Relaxed surfaces of Sr8NaLi2Cu2Si4Cl3I2 (R-3m)

Miller indices refer to the conventional cell with roughly a = 4.4 Å, c = 106.3 Å. A slab's termination, or an adsorbate's site, needn't be the most stable one. Unless it was free, the lattice is the bulk crystal's, which may come from another functional.

A (0 1 -1 14) slab (12 Cl, 8 Cu, 8 I, 8 Li, 4 Na, 16 Si and 32 Sr atoms), relaxed in r2SCAN+rVV10 with the first 36 atoms held:
88
Lattice="4.4246 0 0 0 39.6081 0 0 0 29.2222" pbc="T T F"
Si 0 2.811 12.263
Si 0 19.962 12.353
Sr 2.212 0.558 12.555
Sr 2.212 17.694 12.637
I 0 37.443 12.608
Cl 2.212 6.818 12.859
Cl 0 15.389 12.902
Cl 2.212 23.959 12.944
Na 2.212 35.193 12.902
Sr 2.212 13.083 13.167
Sr 2.212 30.219 13.248
I 0 32.943 13.195
Si 0 10.815 13.45
Si 0 27.967 13.54
Sr 2.212 3.909 14.25
Sr 2.212 21.078 14.349
Cu 0 1.648 14.538
Li 2.212 10.238 14.59
Li 0 18.81 14.632
Cu 2.212 27.399 14.684
Sr 0 7.97 14.874
Sr 0 25.138 14.972
Si 2.212 1.081 15.682
Si 2.212 18.232 15.772
I 2.212 35.713 16.028
Sr 0 38.436 15.974
Sr 0 15.964 16.056
Cl 0 5.088 16.279
Cl 2.212 13.659 16.321
Na 0 33.463 16.321
Cl 0 22.23 16.363
Sr 0 11.353 16.586
I 2.212 31.213 16.614
Sr 0 28.489 16.667
Si 2.212 9.085 16.869
Si 2.212 26.237 16.959
Li 0 22.177 7.4
Cu 0 4.682 8.128
Sr 0 11.092 8.149
Sr 0 28.216 8.409
Si 2.212 21.548 8.738
Si 2.212 4.32 8.913
Sr 0 19.351 9.134
I 2.212 38.961 9.12
Sr 0 2.031 9.173
Na 0 36.816 9.526
Cl 2.212 16.89 9.62
Cl 0 8.578 9.719
Sr 0 14.77 9.716
I 2.212 34.508 9.685
Si 2.212 12.519 9.824
Cl 0 25.696 9.842
Sr 0 31.842 9.911
Si 2.212 29.61 10.161
Sr 0 22.807 10.651
Sr 0 5.67 10.822
Cu 2.212 3.321 11.113
Li 0 11.928 11.123
Li 2.212 20.544 11.139
Cu 0 29.073 11.346
Sr 2.212 9.596 11.469
Sr 2.212 26.712 11.635
Sr 0 2.336 17.587
Sr 0 19.451 17.753
Cu 2.212 39.583 17.876
Li 0 8.504 18.083
Li 2.212 17.12 18.1
Cu 0 25.726 18.109
Sr 2.212 23.378 18.4
Sr 2.212 6.241 18.571
Si 0 39.046 19.061
Sr 2.212 36.814 19.311
Cl 2.212 3.352 19.381
Si 0 16.528 19.398
Sr 2.212 14.278 19.506
Cl 2.212 20.469 19.503
I 0 34.147 19.537
Cl 0 12.157 19.602
Na 2.212 31.84 19.696
Sr 2.212 27.017 20.049
Sr 2.212 9.697 20.088
I 0 29.695 20.102
Si 0 24.727 20.309
Si 0 7.5 20.485
Sr 2.212 0.832 20.814
Sr 2.212 17.955 21.073
Cu 2.212 24.366 21.094
Li 2.212 6.871 21.822

A (1 0 -1 34) slab (15 Cl, 10 Cu, 10 I, 10 Li, 5 Na, 20 Si and 40 Sr atoms), relaxed in r2SCAN+rVV10 with the first 34 atoms held:
110
Lattice="4.4246 0 0 0 55.9908 0 0 0 27.2926" pbc="T T F"
Si 2.212 3.41 11.479
Sr 0 44.449 11.641
Sr 2.212 13.016 11.817
Li 0 47.627 11.782
Cu 2.212 16.188 11.966
Cl 2.212 42.236 12.337
Cl 0 10.783 12.537
Cu 0 36.83 12.908
Li 2.212 5.392 13.091
Sr 0 40.003 13.056
Sr 2.212 8.57 13.233
Si 0 49.609 13.395
I 2.212 24.83 13.488
Sr 0 52.787 13.537
Cl 0 0 13.646
Si 2.212 18.163 13.586
Na 2.212 27.995 13.646
Sr 2.212 34.661 13.55
Sr 2.212 21.33 13.742
Si 2.212 37.827 13.706
Sr 0 3.204 13.756
I 2.212 31.16 13.804
Si 0 6.382 13.898
Sr 2.212 47.421 14.059
Sr 0 15.988 14.236
Li 2.212 50.599 14.201
Cu 0 19.16 14.385
Cl 0 45.208 14.755
Cl 2.212 13.755 14.956
Cu 2.212 39.802 15.326
Li 0 8.364 15.51
Sr 2.212 42.975 15.475
Sr 0 11.542 15.652
Si 2.212 52.581 15.813
Li 2.212 55.68 7.766
Cl 0 4.729 7.917
Sr 0 34.198 8.224
Sr 2.212 2.852 8.342
Cu 0 31.191 8.457
I 2.212 18.988 8.626
Sr 2.212 28.91 8.734
Si 0 43.587 8.659
Sr 0 46.832 8.694
I 2.212 25.285 8.818
Si 0 0.334 8.918
Si 2.212 12.444 8.888
Sr 2.212 15.505 8.897
Na 2.212 22.12 8.942
Si 2.212 31.97 8.964
Cl 0 50.311 8.997
Sr 0 53.272 9.007
Sr 2.212 41.519 9.085
Li 2.212 44.665 9.11
Sr 0 10.328 9.333
Cu 0 13.362 9.519
Cl 0 39.38 10.039
Cl 2.212 8.09 10.188
Cu 2.212 34.004 10.478
Li 0 2.454 10.597
Sr 2.212 37.195 10.618
Sr 0 5.716 10.719
Si 2.212 46.664 10.892
Na 0 25.111 11.016
Sr 2.212 49.846 11.048
I 0 21.933 11.095
Sr 2.212 0.219 11.22
Si 0 15.28 11.168
Sr 0 18.433 11.243
Cl 2.212 53.03 11.217
Sr 0 31.753 11.298
Si 0 34.937 11.292
I 0 28.224 11.394
I 0 27.767 15.898
Si 0 21.054 16.001
Sr 0 24.238 15.995
Sr 0 37.558 16.049
Cl 2.212 2.961 16.076
Si 0 40.71 16.125
Sr 2.212 55.771 16.072
Sr 2.212 6.145 16.245
I 0 34.058 16.198
Na 0 30.88 16.277
Si 2.212 9.327 16.401
Sr 0 50.274 16.574
Sr 2.212 18.795 16.674
Li 0 53.537 16.696
Cu 2.212 21.986 16.814
Cl 2.212 47.9 17.105
Cl 0 16.611 17.253
Cu 0 42.629 17.774
Sr 0 45.663 17.96
Li 2.212 11.325 18.182
Sr 2.212 14.472 18.207
Sr 0 2.718 18.286
Cl 0 5.679 18.296
Si 2.212 24.02 18.329
Na 2.212 33.871 18.351
Sr 2.212 40.486 18.396
Si 2.212 43.547 18.405
Si 0 55.657 18.374
I 2.212 30.706 18.475
Sr 0 9.159 18.598
Si 0 12.404 18.634
Sr 2.212 27.081 18.559
I 2.212 37.002 18.666
Cu 0 24.8 18.835
Sr 2.212 53.139 18.95
Sr 0 21.793 19.069
Cl 0 51.261 19.375
Li 2.212 0.311 19.526

A (1 0 -1 31) slab (15 Cl, 10 Cu, 10 I, 10 Li, 5 Na, 20 Si and 40 Sr atoms), relaxed in r2SCAN+rVV10 with the first 41 atoms held:
110
Lattice="4.4246 0 0 -2.2123 53.074 0 0 0 28.0065" pbc="T T F"
Li 0 24.181 11.727
Sr 2.212 15.573 11.78
Cl 2.212 18.769 12.035
Sr 0 27.349 12.013
Sr 0 10.19 12.057
Li 0 13.358 12.344
Sr 2.212 21.965 12.291
Si 2.212 25.134 12.578
Cl 2.212 7.947 12.652
Si 0 36.917 12.803
Cu 0 2.521 12.976
I 0 43.581 13.009
Sr 0 40.073 13.103
Sr 0 5.684 13.269
Na 0 46.736 13.311
Sr 2.212 34.714 13.353
Sr 2.212 0.324 13.519
Cu 2.212 37.876 13.646
I 0 49.89 13.613
Si 2.212 3.481 13.819
Si 0 15.264 14.045
Cl 0 32.451 13.971
Sr 0 18.432 14.331
Li 2.212 27.04 14.278
Sr 2.212 13.048 14.609
Cl 0 21.628 14.587
Sr 2.212 30.208 14.565
Sr 0 24.824 14.843
Li 2.212 16.217 14.895
Si 0 27.992 15.129
Cl 0 10.806 15.203
Si 2.212 39.775 15.355
Cu 2.212 5.38 15.528
I 2.212 46.44 15.561
Sr 2.212 42.932 15.655
Sr 2.212 8.542 15.821
Sr 0 37.573 15.905
Na 2.212 49.594 15.863
Sr 0 3.183 16.071
Cu 0 40.735 16.198
I 2.212 52.749 16.165
I 0 37.959 7.876
Si 0 31.365 7.974
Sr 0 34.436 8.027
Sr 0 0.111 8.176
Sr 2.212 29.296 8.283
Cu 2.212 50.174 8.257
Na 0 41.083 8.351
I 0 44.248 8.393
Sr 0 47.869 8.433
Cu 2.212 32.319 8.661
Li 2.212 21.535 8.779
Si 0 50.923 8.797
Cl 0 26.887 8.941
Si 0 9.454 9.016
Sr 0 12.715 9.226
Sr 2.212 7.369 9.34
Sr 2.212 24.606 9.476
Li 2.212 10.534 9.571
Cl 0 16.149 9.734
Sr 0 19.101 9.828
Si 0 22.206 9.933
Cl 0 5.189 10.224
Si 2.212 34.168 10.28
Cu 0 52.88 10.412
Sr 2.212 37.325 10.469
I 2.212 40.798 10.491
Na 2.212 43.983 10.6
Sr 2.212 2.99 10.703
Sr 0 31.897 10.948
Cu 0 35.125 11.12
I 2.212 47.09 11.077
Sr 2.212 50.602 11.12
Si 0 0.7 11.281
Si 2.212 12.428 11.417
Cl 2.212 29.606 11.521
Cl 2.212 35.323 16.336
Si 0 6.288 16.378
Si 2.212 18.153 16.627
Li 0 29.948 16.865
Sr 2.212 21.287 17.04
Cl 2.212 24.468 17.135
Sr 0 33.24 17.197
Sr 0 15.789 17.251
Li 0 19.032 17.533
Sr 2.212 27.707 17.48
Cl 2.212 13.407 17.679
Si 2.212 30.901 17.784
Si 0 42.602 17.924
Cu 0 8.091 18.081
I 0 49.272 18.13
Sr 0 45.672 18.226
Na 0 52.424 18.284
Sr 0 11.133 18.435
Sr 2.212 40.287 18.459
Cu 2.212 43.314 18.507
Sr 2.212 5.934 18.642
I 2.212 2.482 18.696
Si 2.212 9.009 18.792
Cl 0 38.193 19.085
Si 0 21.088 19.326
Sr 0 24.125 19.291
Cl 0 27.039 19.482
Li 2.212 32.869 19.584
Sr 2.212 18.523 19.775
Sr 0 30.716 19.982
Cl 0 16.637 20.106
Sr 2.212 35.999 20.127
Si 0 33.947 20.215
Li 2.212 21.658 20.486

A (1 0 -1 31) slab (15 Cl, 10 Cu, 10 I, 10 Li, 5 Na, 20 Si and 40 Sr atoms), relaxed in r2SCAN+rVV10 with the first 41 atoms held:
110
Lattice="4.4246 0 0 -2.2123 53.074 0 0 0 28.0065" pbc="T T F"
Li 0 24.181 11.727
Sr 2.212 15.573 11.78
Cl 2.212 18.769 12.035
Sr 0 27.349 12.013
Sr 0 10.19 12.057
Li 0 13.358 12.344
Sr 2.212 21.965 12.291
Si 2.212 25.134 12.578
Cl 2.212 7.947 12.652
Si 0 36.917 12.803
Cu 0 2.521 12.976
I 0 43.581 13.009
Sr 0 40.073 13.103
Sr 0 5.684 13.269
Na 0 46.736 13.311
Sr 2.212 34.714 13.353
Sr 2.212 0.324 13.519
Cu 2.212 37.876 13.646
I 0 49.89 13.613
Si 2.212 3.481 13.819
Si 0 15.264 14.045
Cl 0 32.451 13.971
Sr 0 18.432 14.331
Li 2.212 27.04 14.278
Sr 2.212 13.048 14.609
Cl 0 21.628 14.587
Sr 2.212 30.208 14.565
Sr 0 24.824 14.843
Li 2.212 16.217 14.895
Si 0 27.992 15.129
Cl 0 10.806 15.203
Si 2.212 39.775 15.355
Cu 2.212 5.38 15.528
I 2.212 46.44 15.561
Sr 2.212 42.932 15.655
Sr 2.212 8.542 15.821
Sr 0 37.573 15.905
Na 2.212 49.594 15.863
Sr 0 3.183 16.071
Cu 0 40.735 16.198
I 2.212 52.749 16.165
I 0 37.966 7.881
Si 0 31.404 7.987
Sr 0 34.459 8.039
Sr 0 0.114 8.173
Sr 2.212 29.317 8.311
Cu 2.212 50.171 8.26
Na 0 41.088 8.354
I 0 44.253 8.393
Sr 0 47.875 8.448
Cu 2.212 32.323 8.633
Li 2.212 21.527 8.77
Si 0 50.926 8.804
Cl 0 26.91 8.943
Si 0 9.479 9.033
Sr 0 12.734 9.236
Sr 2.212 7.389 9.377
Li 2.212 10.536 9.537
Sr 2.212 24.603 9.474
Cl 0 16.125 9.732
Sr 0 19.096 9.809
Si 0 22.21 9.932
Cl 0 5.205 10.223
Si 2.212 34.176 10.295
Cu 0 52.887 10.417
Sr 2.212 37.324 10.475
I 2.212 40.798 10.492
Na 2.212 43.982 10.602
Sr 2.212 2.995 10.706
Sr 0 31.911 10.951
Cu 0 35.111 11.116
I 2.212 47.089 11.076
Sr 2.212 50.604 11.118
Si 0 0.704 11.276
Si 2.212 12.425 11.422
Cl 2.212 29.613 11.514
Si 0 6.283 16.361
Cl 2.212 35.326 16.373
Si 2.212 18.153 16.622
Li 0 29.941 16.857
Sr 2.212 21.309 17.049
Cl 2.212 24.482 17.124
Sr 0 33.213 17.199
Sr 0 15.801 17.259
Li 0 19.053 17.541
Sr 2.212 27.69 17.475
Cl 2.212 13.394 17.677
Si 2.212 30.884 17.768
Si 0 42.59 17.926
Cu 0 8.101 18.103
I 0 49.266 18.13
Sr 0 45.662 18.214
Na 0 52.419 18.283
Sr 0 11.124 18.417
Sr 2.212 40.277 18.462
Cu 2.212 43.316 18.5
Sr 2.212 5.926 18.622
I 2.212 2.478 18.695
Si 2.212 8.988 18.775
Cl 0 38.152 19.058
Si 0 21.094 19.325
Sr 0 24.151 19.354
Cl 0 27.097 19.482
Li 2.212 32.826 19.633
Sr 2.212 18.547 19.782
Sr 0 30.651 19.961
Sr 2.212 35.945 20.034
Cl 0 16.651 20.106
Si 0 33.887 20.2
Li 2.212 21.691 20.506

A (1 1 -2 12) slab (15 Cl, 10 Cu, 10 I, 10 Li, 5 Na, 20 Si and 40 Sr atoms), relaxed in r2SCAN+rVV10 with the first 40 atoms held:
110
Lattice="7.6636 0 0 2.5545 36.4328 0 0 0 25.9363" pbc="T T F"
Li 2.555 28.415 11.061
Si 7.664 28.416 11.061
Sr 1.277 1.797 11.238
Cu 6.386 20.42 11.34
Si 8.941 20.43 11.342
I 7.664 12.098 11.537
Sr 5.109 30.255 11.522
Cl 3.832 3.676 11.708
Sr 3.832 22.251 11.798
Na 5.109 13.918 11.992
Cl 2.555 32.134 11.992
Sr 6.386 5.584 12.186
Cl 6.386 24.16 12.276
I 2.555 15.737 12.448
Sr 7.664 34.013 12.463
Si 1.277 7.405 12.642
Cu 3.832 7.415 12.644
Sr 8.941 26.039 12.746
Li 2.555 35.853 12.923
Si 5.109 35.852 12.923
Sr 7.664 18.071 13.032
Sr 6.386 9.227 13.098
Si 3.832 27.878 13.207
Li 6.386 27.878 13.207
Sr 5.109 1.259 13.384
Cu 2.555 19.883 13.486
Si 5.109 19.893 13.488
I 3.832 11.561 13.683
Sr 8.941 29.717 13.668
Cl 7.664 3.138 13.854
Sr 7.664 21.714 13.944
Na 1.277 13.38 14.138
Cl 6.386 31.597 14.138
Sr 2.555 5.047 14.332
Cl 2.555 23.622 14.422
I 6.386 15.199 14.594
Sr 3.832 33.476 14.609
Si 5.109 6.868 14.788
Cu 7.664 6.878 14.791
Sr 5.109 25.501 14.893
Na 4.792 15.192 7.855
I 2.286 16.723 7.999
Cl 9.837 33.254 8
Sr 6.515 6.526 8.056
Cl 6.787 25.178 8.337
Sr 7.496 34.938 8.254
Li 0.256 0.561 8.355
Si 1.25 8.39 8.523
Si 2.694 0.555 8.641
Sr 9.106 26.913 8.582
Cu 3.587 8.25 8.737
Li 6.157 28.989 8.705
Sr 7.69 19.144 8.806
Sr 6.412 10.169 8.887
Si 3.723 28.896 8.945
Sr 5.01 2.386 9.17
I 3.974 12.622 9.244
Si 5.17 20.823 9.29
Sr 9.108 30.85 9.404
Cu 2.83 20.794 9.539
Sr 7.594 22.813 9.718
Cl 7.511 4.186 9.765
Na 1.433 14.416 9.884
Cl 6.491 32.667 10.043
Sr 2.447 5.932 10.125
Sr 3.83 34.518 10.145
I 6.451 16.175 10.211
Cl 2.442 24.632 10.391
Sr 5.128 26.506 10.45
Si 5.113 7.893 10.521
Si 6.407 0.008 10.648
Cu 7.686 7.918 10.597
Li 6.394 36.406 10.803
Sr 3.888 18.459 10.887
Sr 2.534 9.821 11.019
Li 6.392 35.304 15.045
Sr 3.866 17.437 15.166
Si 8.963 35.258 15.199
Sr 2.477 8.907 15.327
Li 2.523 27.333 15.336
Cu 6.387 19.384 15.539
Si 8.949 19.406 15.592
Si 7.625 27.373 15.573
Sr 1.269 0.765 15.694
Cl 3.924 2.614 15.776
I 7.562 11.114 15.775
Sr 5.027 29.205 15.848
Sr 3.956 21.368 16.014
Cl 2.429 31.031 16.134
Cl 6.546 23.15 16.336
Sr 6.449 4.497 16.426
Na 4.873 12.756 16.452
Cu 3.547 6.507 16.569
I 2.447 14.741 16.72
Sr 7.564 32.878 16.661
Si 1.199 6.447 16.802
Sr 9.032 24.923 17.012
Sr 7.69 17.077 17.242
Si 5.256 34.726 17.208
Sr 6.393 8.301 17.311
Cu 2.834 19.068 17.381
Si 3.709 26.779 17.504
Li 2.817 34.703 17.488
Sr 4.948 0.343 17.588
Si 5.18 18.93 17.602
Cl 7.256 2.096 17.785
Li 6.135 26.834 17.782
Sr 9.199 28.741 17.95
I 3.917 10.382 18.027
Sr 7.579 20.774 18.079

A (11-26) slab (15 Cl, 10 Cu, 10 I, 10 Li, 5 Na, 20 Si and 40 Sr atoms), relaxed in r2SCAN+rVV10:
110
Lattice="7.6636 0 0 2.5545 35.6177 0 0 0 26.1774" pbc="T T F"
Li 5.975 30.517 7.822
Sr 2.658 8.337 8.031
Sr 8.986 28.475 8.039
Cl 6.718 26.642 8.105
Si 3.537 30.572 8.143
Si 5.021 10.232 8.248
Sr 2.48 12.062 8.343
I 7.633 14.467 8.387
Cu 7.363 10.108 8.485
Sr 8.864 32.469 8.495
Na 5.116 16.34 8.711
I 2.598 18.211 8.775
Li 4.247 2.446 8.9
Sr 1.349 0.418 9.007
Cl 6.396 34.258 9.02
Si 6.689 2.392 9.166
Sr 7.746 20.602 9.213
Si 5.233 22.39 9.52
Sr 1.276 4.339 9.579
Sr 7.62 24.403 9.669
Cu 2.888 22.391 9.775
Sr 5.002 28.29 9.94
Cl 3.688 6.225 9.999
Cl 2.413 26.383 10.096
Sr 6.241 8.04 10.183
Si 7.533 30.23 10.24
Si 1.243 9.982 10.3
Cu 3.787 10.039 10.365
Li 2.431 30.235 10.378
Sr 6.335 12.013 10.484
Sr 5.006 32.077 10.52
I 3.786 14.287 10.66
Na 1.286 16.13 10.67
I 6.451 17.92 11.041
Cl 2.559 33.99 10.973
Sr 5.213 0.265 11.107
Si 2.697 2.154 11.268
Sr 3.908 20.182 11.327
Li 7.811 2.108 11.428
Sr 5.235 3.993 11.579
Cu 6.435 22.163 11.605
Si 8.973 22.199 11.576
Sr 3.918 24.195 11.775
Cl 7.699 5.935 12.012
Cl 6.371 26.118 12.118
Sr 2.54 7.885 12.289
Sr 8.844 28.033 12.295
Si 5.068 9.838 12.468
Cu 7.561 9.815 12.482
Li 6.223 29.893 12.53
Si 3.701 29.905 12.57
Sr 2.518 11.694 12.667
Sr 8.83 31.811 12.803
I 7.678 14.111 12.897
Na 5.109 15.885 13.089
Cl 6.386 33.694 13.089
I 2.54 17.659 13.28
Sr 3.943 35.577 13.375
Sr 7.7 20.076 13.51
Li 3.996 1.877 13.648
Si 6.517 1.865 13.607
Si 5.15 21.932 13.71
Cu 2.657 21.955 13.695
Sr 1.375 3.737 13.883
Sr 7.679 23.885 13.888
Cl 3.848 5.653 14.059
Cl 2.52 25.835 14.166
Sr 6.301 7.575 14.402
Si 1.245 9.571 14.601
Cu 3.783 9.608 14.573
Sr 4.983 27.777 14.599
Li 2.407 29.662 14.749
Sr 6.31 11.588 14.85
Si 7.521 29.616 14.909
I 3.767 13.85 15.136
Sr 5.006 31.505 15.071
Cl 2.55 33.397 15.204
Na 1.268 15.64 15.507
I 6.432 17.483 15.517
Sr 3.883 19.758 15.693
Sr 7.767 35.311 15.657
Li 0.124 1.535 15.799
Cu 6.431 21.731 15.812
Si 2.685 1.541 15.938
Si 8.975 21.788 15.877
Sr 3.977 23.73 15.994
Cl 7.806 5.387 16.082
Sr 5.216 3.48 16.237
Cl 6.53 25.545 16.179
Cu 7.331 9.379 16.402
Sr 2.598 7.367 16.509
Sr 8.942 27.431 16.599
Si 4.985 9.38 16.657
Sr 2.472 11.168 16.964
Si 3.529 29.378 17.011
Sr 8.869 31.352 17.17
Cl 6.377 33.13 17.157
Li 5.971 29.324 17.277
I 7.62 13.559 17.402
Na 5.102 15.43 17.467
Cu 2.855 21.662 17.692
Sr 3.909 34.919 17.683
I 2.585 17.304 17.79
Sr 7.739 19.709 17.835
Si 5.198 21.538 17.93
Si 6.681 1.198 18.034
Sr 1.232 3.295 18.139
Cl 3.5 5.129 18.073
Sr 7.56 23.433 18.146
Li 4.244 1.253 18.356

A (0001) slab (6 Cl, 4 Cu, 4 I, 4 Li, 2 Na, 8 Si and 16 Sr atoms), relaxed in r2SCAN+rVV10:
44
Lattice="4.4246 0 0 0 7.6636 0 0 0 50.7418" pbc="T T F"
Cl 0 7.583 7.979
Sr 2.212 1.14 9.533
Sr 0 5.216 9.69
Li 0 0.018 11.537
Si 0 2.564 11.465
Li 2.212 3.81 11.456
Si 2.212 6.374 11.608
Sr 2.212 1.299 13.387
Sr 0 5.089 13.454
Cl 0 0.03 15.367
Cl 2.212 3.805 15.38
Sr 0 2.549 17.329
Sr 2.212 6.396 17.32
Cu 0 0.001 19.221
Si 2.212 1.279 19.218
Cu 2.212 3.835 19.218
Si 0 5.112 19.205
Sr 0 2.558 21.091
Sr 2.212 6.387 21.089
I 0 0 23.496
I 2.212 3.833 23.496
Na 2.212 1.277 25.371
Na 0 5.109 25.371
I 0 2.555 27.246
I 2.212 6.385 27.246
Sr 2.212 3.831 29.653
Sr 0 7.66 29.65
Si 2.212 1.276 31.524
Cu 0 2.554 31.52
Si 0 5.107 31.537
Cu 2.212 6.384 31.524
Sr 0 0.005 33.413
Sr 2.212 3.822 33.421
Cl 0 2.525 35.375
Cl 2.212 6.413 35.362
Sr 0 5.129 37.288
Sr 2.212 1.255 37.355
Si 2.212 3.844 39.134
Li 0 2.536 39.204
Li 2.212 6.408 39.286
Si 0 7.654 39.277
Sr 0 5.002 41.052
Sr 2.212 1.414 41.209
Cl 0 2.636 42.763

A (1 0 -1 28) slab (12 Cl, 8 Cu, 8 I, 8 Li, 4 Na, 16 Si and 32 Sr atoms), relaxed in r2SCAN+rVV10 with the first 40 atoms held:
88
Lattice="4.4246 0 0 0 50.28 0 0 0 25.4913" pbc="T T F"
Sr 0 33.431 10.831
Sr 2.212 38.796 10.853
I 2.212 42.304 10.937
Sr 0 11.729 10.985
Sr 2.212 17.12 10.982
Cl 2.212 31.139 11.333
Cu 0 36.574 11.284
Li 0 14.879 11.432
Cl 2.212 20.299 11.399
Li 0 25.719 11.365
Na 2.212 45.439 11.399
Cu 0 4.024 11.514
Cl 2.212 9.459 11.465
Sr 2.212 23.478 11.816
Sr 0 28.869 11.812
Sr 2.212 1.803 11.945
I 2.212 48.574 11.861
Sr 0 7.168 11.967
Si 2.212 26.628 12.264
Si 2.212 4.94 12.405
Si 0 38.384 13.087
Si 0 16.696 13.228
Sr 2.212 36.156 13.524
Sr 0 41.521 13.547
I 0 45.029 13.631
Sr 2.212 14.455 13.679
Sr 0 19.846 13.675
Cl 0 33.865 14.026
Cu 2.212 39.3 13.977
Li 2.212 17.604 14.126
Cl 0 23.025 14.092
Li 2.212 28.445 14.059
Na 0 48.165 14.092
Cu 2.212 6.75 14.207
Cl 0 12.185 14.159
Sr 0 26.204 14.51
Sr 2.212 31.595 14.506
I 0 1.02 14.554
Sr 0 4.528 14.638
Sr 2.212 9.893 14.66
Si 0 11.174 7.94
Si 0 33.12 7.858
Sr 2.212 31.013 8.093
Sr 2.212 9.096 8.18
Sr 0 36.175 8.169
Sr 0 14.404 8.301
Li 2.212 23.224 8.284
I 0 39.629 8.271
Li 2.212 12.209 8.503
Cu 2.212 33.995 8.59
Cl 0 28.584 8.704
Cl 0 6.797 8.823
Na 0 42.742 8.844
Cl 0 17.776 8.983
Cu 2.212 1.567 9.085
Sr 2.212 26.267 9.138
I 0 45.886 9.137
Sr 0 20.746 9.169
Sr 2.212 4.612 9.278
Sr 0 49.484 9.268
Si 0 23.84 9.48
Si 0 2.263 9.697
Si 2.212 35.72 10.412
Si 2.212 14.007 10.48
Si 0 29.317 15.011
Si 0 7.604 15.079
Si 2.212 41.06 15.794
Si 2.212 19.484 16.011
Sr 0 38.712 16.213
Sr 2.212 44.12 16.224
Sr 2.212 22.578 16.322
Sr 0 17.057 16.353
Cu 0 41.757 16.406
I 2.212 47.717 16.354
Cl 2.212 25.548 16.508
Na 2.212 0.582 16.647
Cl 2.212 36.527 16.669
Cl 2.212 14.74 16.787
Cu 0 9.329 16.901
Li 0 31.114 16.988
I 2.212 3.695 17.22
Li 0 20.1 17.207
Sr 2.212 28.919 17.19
Sr 2.212 7.148 17.322
Sr 0 34.228 17.311
Sr 0 12.311 17.398
Si 2.212 10.204 17.634
Si 2.212 32.15 17.552

A (1 0 -1 37) slab (15 Cl, 10 Cu, 10 I, 10 Li, 5 Na, 20 Si and 40 Sr atoms), relaxed in r2SCAN+rVV10 with the first 41 atoms held:
110
Lattice="4.4246 0 0 -2.2123 59.0125 0 0 0 26.5591" pbc="T T F"
Cu 2.212 27.563 11.218
Sr 2.212 30.739 11.236
Si 2.212 40.351 11.18
Sr 2.212 43.532 11.192
Cl 2.212 46.738 11.17
Si 2.212 53.125 11.16
Cl 2.212 1.523 11.915
Sr 0 25.422 11.949
Sr 0 38.192 11.934
Li 0 41.373 11.946
Si 0 28.592 11.975
I 0 15.597 12.29
Na 0 18.766 12.318
I 0 21.935 12.346
Si 0 8.94 12.661
Sr 0 12.11 12.687
Cl 2.212 36.009 12.72
Li 2.212 55.171 12.69
Sr 2.212 58.352 12.701
Sr 2.212 6.793 13.399
Cu 2.212 9.969 13.418
Sr 0 53.013 13.443
Cu 0 30.632 13.513
Sr 0 33.808 13.531
Si 0 43.419 13.475
Sr 0 46.6 13.487
Cl 0 49.806 13.465
Si 0 56.194 13.455
Cl 0 4.591 14.21
Sr 2.212 28.49 14.244
Sr 2.212 41.261 14.229
Li 2.212 44.442 14.241
Si 2.212 31.661 14.269
I 2.212 18.666 14.584
Na 2.212 21.835 14.613
I 2.212 25.003 14.641
Sr 2.212 2.409 14.996
Si 2.212 12.008 14.956
Sr 2.212 15.179 14.982
Cl 0 39.078 15.015
Li 0 58.24 14.985
I 0 15.509 7.578
Li 2.212 49.062 7.587
I 0 9.467 7.658
Na 0 12.601 7.901
Sr 0 6.106 8.116
Sr 2.212 52.159 8.114
Si 0 3.063 8.339
Cl 2.212 29.879 8.367
Si 0 49.909 8.713
Sr 2.212 0.976 8.841
Sr 0 46.763 8.808
Cu 2.212 4.007 8.883
Sr 0 28.013 8.867
Sr 0 40.45 8.937
Si 0 37.175 9.006
Cu 0 24.897 9.141
Cl 0 43.808 9.108
Li 2.212 38.279 9.434
Sr 2.212 35.091 9.498
Na 2.212 16 9.573
Sr 2.212 22.509 9.74
Si 2.212 25.58 9.655
Cl 2.212 57.721 9.699
I 2.212 12.535 10.106
I 2.212 19.172 10.065
Sr 2.212 9.167 10.296
Li 0 52.099 10.347
Si 2.212 5.984 10.398
Sr 0 55.408 10.395
Cl 0 33.024 10.565
Sr 2.212 49.845 11.03
Cu 0 6.996 11.136
Sr 0 3.802 11.26
Cu 0 12.973 15.709
Sr 2.212 36.788 15.693
Cl 2.212 52.881 15.711
Si 0 0.235 15.82
Sr 0 9.762 15.788
Sr 2.212 56.063 15.806
Cu 2.212 33.567 15.859
Si 2.212 46.51 15.865
Sr 2.212 49.78 15.928
Cl 2.212 7.551 16.408
Sr 0 31.401 16.538
Si 0 34.567 16.591
Sr 0 44.221 16.551
Li 0 47.531 16.63
Na 0 24.833 16.767
I 0 21.667 16.924
I 0 28.002 16.904
Sr 0 18.055 17.207
Cl 2.212 41.947 17.232
Si 0 15.003 17.287
Sr 0 5.478 17.45
Li 0 2.307 17.52
Cu 2.212 15.701 17.81
Si 2.212 3.406 17.935
Cl 0 55.807 17.871
Sr 2.212 0.145 18.03
Cu 0 36.642 18.019
Sr 2.212 12.587 18.062
Sr 0 39.679 18.091
Sr 0 52.859 18.127
Si 0 49.729 18.25
Cl 0 10.71 18.607
Si 2.212 37.623 18.584
Sr 2.212 34.619 18.851
Sr 2.212 47.491 18.872
Li 2.212 50.59 19.365
